Orthorhombic LiYAgP2 from first principles

The formula and the starting structure were drawn at random, so another structure may well be more stable.

We optimised the atoms and lattice with plane-wave PBEsol in GPAW, keeping the symmetry. For comparison we relaxed it with the machine-learned potential PET-MAD-S 1.6.

Computing times, on virtual CPUs of a shared server
Method | k-points | One run
PBEsol (GPAW) | 10×10×7 | 3.5 min on 2 CPUs
r2SCAN (VASP) | 10×10×7 | not given
PET-MAD-S 1.6 | n/a | under 1 s on 1 CPU
One run is the wall time to compute the 5-atom cell from scratch, at fixed geometry with those k-points, plus any analysis of its bands, orbitals and charges, which differs between methods.

The density of states is a broadened average over interpolated bands, and can be 20% or more from the value at the Fermi level itself. The formation energy's elemental references include orthorhombic P.

Orthorhombic, Pmmm (No. 47), with a = 3.852 Å, b = 3.905 Å, c = 5.563 Å
Li 1f (1/2, 1/2, 0)
P 2r (0, 1/2, 0.301)
Y 1d (1/2, 0, 1/2)
Ag 1a (0, 0, 0)

Formation energy (eV/atom): PBEsol gives −0.747, PET-MAD-S 1.6 gives −0.794
Volume per atom (Å³): PBEsol gives 16.74, PET-MAD-S 1.6 gives 17.58
Bulk modulus (GPa): PET-MAD-S 1.6 gives 74
Density of states at E_F (states/eV per atom): PBEsol gives 0.39
Shear modulus (GPa): PET-MAD-S 1.6 gives 31
Debye temperature from elasticity (K): PET-MAD-S 1.6 gives 317
Highest phonon at Γ (cm⁻¹): PBEsol gives 460, PET-MAD-S 1.6 gives 414

It has no band gap in PBEsol.

At 0 K, PBEsol finds no imaginary vibration at the zone centre, though PET-MAD-S 1.6 finds it unstable, with imaginary vibration in a supercell of 40 atoms (down to 117i cm⁻¹).